Relaxed crystal structures

Rb2WI2Br4 (I4/mmm), relaxed in r2SCAN+U+rVV10:
{"group": "I4/mmm", "cell": {"a": 7.48, "c": 11.293}, "sites": [["Rb", "4d", 0, 0.5, 0.25], ["W", "2a", 0, 0, 0], ["I", "4e", 0, 0, 0.2478], ["Br", "8h", 0.2402, 0.2402, 0]]}

Rb2WBr6 (P4/mnc), relaxed in r2SCAN+U+rVV10:
{"group": "P4/mnc", "cell": {"a": 7.224, "c": 11.029}, "sites": [["Rb", "4d", 0, 0.5, 0.25], ["W", "2a", 0, 0, 0], ["Br", "4e", 0, 0, 0.2353], ["Br", "8h", 0.2742, 0.2192, 0]]}

RbWBr6 (C2/c), relaxed in r2SCAN+U+rVV10:
{"group": "C2/c", "cell": {"a": 12.278, "b": 6.531, "c": 12.56, "beta": 101.48}, "sites": [["Rb", "4e", 0, 0.0855, 0.25], ["W", "4c", 0.25, 0.25, 0], ["Br", "8f", 0.3539, 0.5664, 0.9669], ["Br", "8f", 0.4248, 0.0981, 0.1049], ["Br", "8f", 0.289, 0.0922, 0.829]]}

WIBr2 (Cmcm), relaxed in r2SCAN+U+rVV10:
{"group": "Cmcm", "cell": {"a": 11.575, "b": 6.919, "c": 6.485}, "sites": [["W", "4a", 0, 0, 0], ["I", "4c", 0, 0.3317, 0.25], ["Br", "8g", 0.1562, 0.8576, 0.25]]}

RbW2I2Br5 (Fdd2), relaxed in r2SCAN+U:
{"group": "Fdd2", "cell": {"a": 7.97, "b": 25.153, "c": 13.862}, "sites": [["Rb", "8a", 0, 0, 0.6667], ["W", "16b", 0.9858, 0.065, 0.029], ["Br", "8a", 0, 0, 0.1788], ["Br", "16b", 0.228, 0.0029, 0.9525], ["I", "16b", 0.2516, 0.1287, 0.1014], ["Br", "16b", 0.7531, 0.1197, 0.1022]]}
